Relaxed crystal structures

Mg2SbN (P63/mmc), relaxed in r2SCAN+rVV10:
{"group": "P6_3/mmc", "cell": {"a": 3.24, "c": 14.54}, "sites": [["Mg", "4f", "1/3", "2/3", 0.5694], ["Sb", "2c", "1/3", "2/3", 0.25], ["N", "2a", 0, 0, 0]]}

BaMgSb2 (I4/mmm), relaxed in r2SCAN+rVV10:
{"group": "I4/mmm", "cell": {"a": 4.54, "c": 24.866}, "sites": [["Ba", "4e", 0, 0, 0.1108], ["Mg", "4d", 0, 0.5, 0.25], ["Sb", "4c", 0, 0.5, 0], ["Sb", "4e", 0, 0, 0.3205]]}

BaZnSb2 (I4/mmm), relaxed in r2SCAN+rVV10:
{"group": "I4/mmm", "cell": {"a": 4.446, "c": 24.059}, "sites": [["Ba", "4e", 0, 0, 0.1164], ["Zn", "4d", 0, 0.5, 0.25], ["Sb", "4c", 0, 0.5, 0], ["Sb", "4e", 0, 0, 0.3168]]}

SrZnSb2 (Pnma), relaxed in r2SCAN+rVV10:
{"group": "Pnma", "cell": {"a": 22.765, "b": 4.38, "c": 4.428}, "sites": [["Sr", "4c", 0.1161, 0.25, 0.7264], ["Zn", "4c", 0.2501, 0.25, 0.2258], ["Sb", "4c", 0.0013, 0.25, 0.2181], ["Sb", "4c", 0.3224, 0.25, 0.7261]]}

NaBi (P4/mmm), relaxed in r2SCAN+rVV10:
{"group": "P4/mmm", "cell": {"a": 3.387, "c": 4.833}, "sites": [["Bi", "1a", 0, 0, 0], ["Na", "1d", 0.5, 0.5, 0.5]]}

Na3Bi4Sb (P4/mmm), relaxed in r2SCAN+rVV10:
{"group": "P4/mmm", "cell": {"a": 3.361, "c": 20.562}, "sites": [["Sb", "1a", 0, 0, 0], ["Na", "2h", 0.5, 0.5, 0.1086], ["Bi", "2g", 0, 0, 0.2307], ["Bi", "2g", 0, 0, 0.3823], ["Na", "1d", 0.5, 0.5, 0.5]]}

Na8PdBi7Sb2 (P4/mmm), relaxed in r2SCAN+rVV10:
{"group": "P4/mmm", "cell": {"a": 3.378, "c": 41.912}, "sites": [["Pd", "1c", 0.5, 0.5, 0], ["Sb", "2g", 0, 0, 0.0396], ["Na", "2h", 0.5, 0.5, 0.0972], ["Bi", "2g", 0, 0, 0.1531], ["Na", "2h", 0.5, 0.5, 0.2108], ["Bi", "2g", 0, 0, 0.2683], ["Na", "2h", 0.5, 0.5, 0.3262], ["Bi", "2g", 0, 0, 0.3841], ["Na", "2h", 0.5, 0.5, 0.4421], ["Bi", "1b", 0, 0, 0.5]]}

Na8PdBi7Sb2 (P4/mmm), relaxed in r2SCAN:
{"group": "P4/mmm", "cell": {"a": 3.398, "c": 42.211}, "sites": [["Pd", "1c", 0.5, 0.5, 0], ["Sb", "2g", 0, 0, 0.0391], ["Na", "2h", 0.5, 0.5, 0.0971], ["Bi", "2g", 0, 0, 0.1529], ["Na", "2h", 0.5, 0.5, 0.2106], ["Bi", "2g", 0, 0, 0.2682], ["Na", "2h", 0.5, 0.5, 0.3261], ["Bi", "2g", 0, 0, 0.384], ["Na", "2h", 0.5, 0.5, 0.442], ["Bi", "1b", 0, 0, 0.5]]}

Na8PdBi7Sb2 (P4/mmm), relaxed in r2SCAN+rVV10:
{"group": "P4/mmm", "cell": {"a": 4.751, "c": 42.297}, "sites": [["Pd", "2f", 0, 0.5, 0], ["Bi", "2g", 0, 0, 0.0426], ["Bi", "2h", 0.5, 0.5, 0.0427], ["Na", "4i", 0, 0.5, 0.1038], ["Sb", "2g", 0, 0, 0.1572], ["Bi", "2h", 0.5, 0.5, 0.1576], ["Na", "4i", 0, 0.5, 0.2132], ["Bi", "2g", 0, 0, 0.2712], ["Bi", "2h", 0.5, 0.5, 0.2711], ["Na", "4i", 0, 0.5, 0.3294], ["Sb", "2g", 0, 0, 0.3855], ["Bi", "2h", 0.5, 0.5, 0.3855], ["Na", "4i", 0, 0.5, 0.4418], ["Bi", "1b", 0, 0, 0.5], ["Bi", "1d", 0.5, 0.5, 0.5]]}

Na8PdBi7Sb2 (Cmmm), relaxed in r2SCAN+rVV10:
{"group": "Cmmm", "cell": {"a": 4.675, "b": 4.847, "c": 42.166}, "sites": [["Na", "4k", 0, 0, 0.1043], ["Na", "4k", 0, 0, 0.2107], ["Na", "4k", 0, 0, 0.3269], ["Na", "4k", 0, 0, 0.4424], ["Pd", "2a", 0, 0, 0], ["Bi", "2c", 0.5, 0, 0.5], ["Bi", "4l", 0, 0.5, 0.0425], ["Bi", "4l", 0, 0.5, 0.2692], ["Bi", "4l", 0, 0.5, 0.3847], ["Sb", "4l", 0, 0.5, 0.1563]]}

Na8PdBi7Sb2 (Pmma), relaxed in r2SCAN+rVV10:
{"group": "Pmma", "cell": {"a": 6.744, "b": 3.386, "c": 42.048}, "sites": [["Na", "2e", 0.25, 0, 0.0575], ["Na", "2e", 0.25, 0, 0.1738], ["Na", "2e", 0.25, 0, 0.2863], ["Na", "2e", 0.25, 0, 0.3991], ["Na", "2e", 0.25, 0, 0.6068], ["Na", "2e", 0.25, 0, 0.7089], ["Na", "2e", 0.25, 0, 0.8275], ["Na", "2e", 0.25, 0, 0.9421], ["Pd", "2e", 0.25, 0, 0.4999], ["Bi", "2b", 0, 0.5, 0], ["Bi", "4j", 0.0031, 0.5, 0.1152], ["Bi", "4j", 0.0021, 0.5, 0.5424], ["Bi", "4j", 0.0074, 0.5, 0.7693], ["Sb", "4j", 0.0293, 0.5, 0.3438]]}

Na8PdBi7Sb2 (Pm), relaxed in r2SCAN:
{"group": "Pm", "cell": {"a": 6.87, "b": 3.362, "c": 42.571, "beta": 92.32}, "sites": [["Na", "1a", 0.995, 0, 0.9992], ["Na", "1a", 0.024, 0, 0.1157], ["Na", "1a", 0.0524, 0, 0.229], ["Na", "1a", 0.0816, 0, 0.3457], ["Na", "1a", 0.109, 0, 0.455], ["Na", "1a", 0.4055, 0, 0.6554], ["Na", "1a", 0.4386, 0, 0.7709], ["Na", "1a", 0.4662, 0, 0.8843], ["Na", "1a", 0.4954, 0, 1.0007], ["Na", "1a", 0.5237, 0, 0.1142], ["Na", "1a", 0.5527, 0, 0.2306], ["Na", "1a", 0.5809, 0, 0.3435], ["Na", "1a", 0.6109, 0, 0.4632], ["Na", "1a", 0.9115, 0, 0.6563], ["Na", "1a", 0.9372, 0, 0.7695], ["Na", "1a", 0.967, 0, 0.8858], ["Pd", "1a", 0.4102, 0, 0.5656], ["Pd", "1a", 0.8624, 0, 0.5656], ["Sb", "1b", 0.1436, 0.5, 0.5962], ["Bi", "1b", 0.1789, 0.5, 0.7125], ["Bi", "1b", 0.1957, 0.5, 0.8275], ["Bi", "1b", 0.2524, 0.5, 0.0575], ["Bi", "1b", 0.2952, 0.5, 0.1724], ["Bi", "1b", 0.3095, 0.5, 0.2872], ["Bi", "1b", 0.3579, 0.5, 0.402], ["Bi", "1b", 0.6676, 0.5, 0.7128], ["Bi", "1b", 0.7089, 0.5, 0.8277], ["Bi", "1b", 0.7238, 0.5, 0.9425], ["Bi", "1b", 0.7666, 0.5, 0.0574], ["Bi", "1b", 0.7812, 0.5, 0.1724], ["Bi", "1b", 0.8242, 0.5, 0.2873], ["Bi", "1b", 0.8335, 0.5, 0.402], ["Bi", "1b", 0.238, 0.5, 0.9425], ["Sb", "1b", 0.3366, 0.5, 0.5153], ["Sb", "1b", 0.6454, 0.5, 0.6004], ["Sb", "1b", 0.9111, 0.5, 0.5152]]}

Na8PdBi7Sb2 (Pm), relaxed in r2SCAN+rVV10:
{"group": "Pm", "cell": {"a": 6.823, "b": 3.345, "c": 42.268, "beta": 92.32}, "sites": [["Na", "1a", 0.995, 0, 0.9992], ["Na", "1a", 0.0239, 0, 0.1154], ["Na", "1a", 0.0523, 0, 0.2289], ["Na", "1a", 0.0814, 0, 0.3453], ["Na", "1a", 0.1087, 0, 0.4551], ["Na", "1a", 0.4056, 0, 0.6555], ["Na", "1a", 0.4383, 0, 0.7707], ["Na", "1a", 0.4662, 0, 0.8844], ["Na", "1a", 0.4953, 0, 0.0005], ["Na", "1a", 0.5237, 0, 0.1141], ["Na", "1a", 0.5526, 0, 0.2302], ["Na", "1a", 0.5807, 0, 0.3434], ["Na", "1a", 0.6105, 0, 0.4626], ["Na", "1a", 0.9119, 0, 0.6562], ["Na", "1a", 0.9373, 0, 0.7696], ["Na", "1a", 0.9668, 0, 0.8856], ["Pd", "1a", 0.4102, 0, 0.5654], ["Pd", "1a", 0.8614, 0, 0.5653], ["Sb", "1b", 0.1435, 0.5, 0.5963], ["Bi", "1b", 0.178, 0.5, 0.7125], ["Bi", "1b", 0.1971, 0.5, 0.8275], ["Bi", "1b", 0.2541, 0.5, 0.0573], ["Bi", "1b", 0.2935, 0.5, 0.1722], ["Bi", "1b", 0.3109, 0.5, 0.287], ["Bi", "1b", 0.3555, 0.5, 0.4017], ["Bi", "1b", 0.6689, 0.5, 0.7128], ["Bi", "1b", 0.7073, 0.5, 0.8276], ["Bi", "1b", 0.7255, 0.5, 0.9424], ["Bi", "1b", 0.7649, 0.5, 0.0573], ["Bi", "1b", 0.7828, 0.5, 0.1722], ["Bi", "1b", 0.8226, 0.5, 0.287], ["Bi", "1b", 0.8353, 0.5, 0.4017], ["Bi", "1b", 0.2362, 0.5, 0.9424], ["Sb", "1b", 0.3379, 0.5, 0.5147], ["Sb", "1b", 0.6451, 0.5, 0.6007], ["Sb", "1b", 0.9088, 0.5, 0.5147]]}
